Relaxed structures: Fm-3m NaCl(110) on Pnma YFeO3(001)

2 cells of NaCl(110) on 1 of YFeO3(001), with [001] along [100]; the film is strained by +0.7% and −3.6% in the plane and +1.9% along its normal. The learned potential PET-MAD placed the film on the substrate, for up to three pairs of terminations. DFT then relaxed up to 6 Å on each side of the interface, with the rest of the substrate held and the rest of the film rigid, and the same atoms of each slab alone.

The interface (20 Cl, 18 Fe, 20 Na, 54 O and 18 Y atoms), relaxed in r2SCAN+rVV10:
130
Lattice="5.5883 0 0 0 7.5678 0 0 0 56" pbc="T T F"
O 1.863 0.179 6.759
O 1.863 3.605 6.759
O 0.154 5.675 7.212
Y 2.989 1.895 7.521
Y 2.457 5.678 7.579
Fe 0.194 3.8 7.653
Fe 0.194 7.552 7.656
O 5.286 1.894 7.824
O 3.95 4.162 8.585
O 3.953 7.188 8.584
O 1.101 4.125 9.319
O 1.102 7.222 9.32
O 2.586 1.892 9.657
Y 5.206 5.674 10.041
Fe 2.824 3.789 10.209
Fe 2.825 7.564 10.209
Y 0.389 1.892 10.316
O 3.023 5.676 10.75
O 4.485 0.44 11.235
O 4.484 3.344 11.236
O 1.701 0.429 11.811
O 1.701 3.355 11.811
O 0.217 5.676 12.238
Y 3.186 1.892 12.721
Fe 0 0 12.82
Fe 0 3.784 12.82
Y 2.402 5.676 12.919
O 5.371 1.892 13.401
O 3.887 4.213 13.829
O 3.887 7.139 13.829
O 1.093 4.213 14.437
O 1.093 7.139 14.437
O 2.577 1.892 14.865
Y 5.196 5.676 15.347
Fe 2.794 0 15.446
Fe 2.794 3.784 15.446
Y 0.392 1.892 15.546
O 3.011 5.676 16.028
O 4.496 0.429 16.456
O 4.496 3.355 16.456
O 1.701 0.429 17.064
O 1.701 3.355 17.064
O 0.217 5.676 17.491
Y 3.186 1.892 17.974
Fe 0 0 18.073
Fe 0 3.784 18.073
Y 2.402 5.676 18.172
O 5.371 1.892 18.654
O 3.887 4.213 19.082
O 3.887 7.139 19.082
O 1.093 4.213 19.69
O 1.093 7.139 19.69
O 2.577 1.892 20.118
Y 5.196 5.676 20.6
Fe 2.794 0 20.7
Fe 2.794 3.784 20.7
Y 0.392 1.892 20.799
O 3.011 5.676 21.281
O 4.496 0.429 21.709
O 4.496 3.355 21.709
O 1.701 0.429 22.317
O 1.701 3.355 22.317
O 0.217 5.676 22.745
Y 3.186 1.892 23.227
Fe 0 0 23.326
Fe 0 3.784 23.326
Y 2.402 5.676 23.425
O 5.371 1.892 23.907
O 3.88 4.21 24.307
O 3.881 7.141 24.307
O 1.105 4.213 24.943
O 1.105 7.138 24.943
O 2.569 1.891 25.38
Y 5.204 5.675 25.836
Fe 2.787 0.012 25.948
Fe 2.786 3.771 25.949
Y 0.409 1.892 26.056
O 3.025 5.675 26.486
O 4.537 0.348 26.816
O 4.536 3.434 26.816
O 1.712 0.406 27.636
O 1.711 3.375 27.634
O 0.296 5.675 28.101
Fe 5.434 0.009 28.461
Fe 5.434 3.774 28.46
Y 2.54 5.678 28.62
Y 3.065 1.893 28.721
O 5.359 1.892 28.987
O 3.85 4.069 29.449
O 3.852 7.282 29.453
Cl 1.549 5.672 31.222
Na 4.425 5.67 31.176
Cl 2.125 1.887 31.283
Na 4.981 1.879 31.297
Na 1.92 3.8 33.219
Cl 4.706 3.786 33.228
Na 1.92 7.54 33.221
Cl 4.705 7.55 33.232
Cl 1.899 1.886 35.209
Na 4.692 1.885 35.217
Cl 1.932 5.669 35.22
Na 4.73 5.668 35.224
Na 1.917 3.777 37.223
Cl 4.711 3.777 37.223
Na 1.917 7.561 37.223
Cl 4.711 7.561 37.223
Cl 1.917 1.885 39.224
Na 4.711 1.885 39.224
Cl 1.917 5.669 39.224
Na 4.711 5.669 39.224
Na 1.917 3.777 41.224
Cl 4.711 3.777 41.224
Na 1.917 7.561 41.224
Cl 4.711 7.561 41.224
Cl 1.917 1.885 43.225
Na 4.711 1.885 43.225
Cl 1.917 5.669 43.225
Na 4.711 5.669 43.225
Na 1.913 3.778 45.195
Cl 4.711 3.776 45.244
Na 1.913 7.562 45.195
Cl 4.711 7.56 45.244
Cl 1.918 1.886 47.199
Cl 1.918 5.67 47.199
Na 4.716 1.888 47.291
Na 4.716 5.672 47.291
Na 1.918 3.775 49.063
Na 1.918 7.559 49.063
Cl 4.714 3.778 49.257
Cl 4.714 7.561 49.257

The strained slab of Fm-3m NaCl(110) alone (20 Cl and 20 Na atoms), relaxed in r2SCAN+rVV10:
40
Lattice="5.5883 0 0 0 7.5678 0 0 0 32" pbc="T T F"
Cl 1.918 1.886 6.967
Cl 1.924 5.666 6.968
Na 4.711 1.888 7.157
Na 4.719 5.67 7.159
Na 1.926 3.779 8.93
Na 1.918 7.565 8.924
Cl 4.715 3.78 9.027
Cl 4.713 7.564 9.025
Cl 1.918 1.886 10.984
Na 4.715 1.888 11.03
Cl 1.92 5.672 10.984
Na 4.714 5.673 11.028
Na 1.919 3.78 12.999
Cl 4.713 3.78 12.999
Na 1.919 7.564 12.999
Cl 4.713 7.564 12.999
Cl 1.919 1.888 15
Na 4.713 1.888 15
Cl 1.919 5.672 15
Na 4.713 5.672 15
Na 1.919 3.78 17
Cl 4.713 3.78 17
Na 1.919 7.564 17
Cl 4.713 7.564 17
Cl 1.919 1.888 19.001
Na 4.713 1.888 19.001
Cl 1.919 5.672 19.001
Na 4.713 5.672 19.001
Na 1.915 3.78 20.971
Cl 4.712 3.779 21.019
Na 1.915 7.564 20.971
Cl 4.712 7.563 21.019
Cl 1.92 1.888 22.975
Cl 1.92 5.672 22.975
Na 4.718 1.89 23.066
Na 4.718 5.674 23.066
Na 1.92 3.777 24.838
Na 1.92 7.561 24.838
Cl 4.716 3.78 25.033
Cl 4.716 7.564 25.033
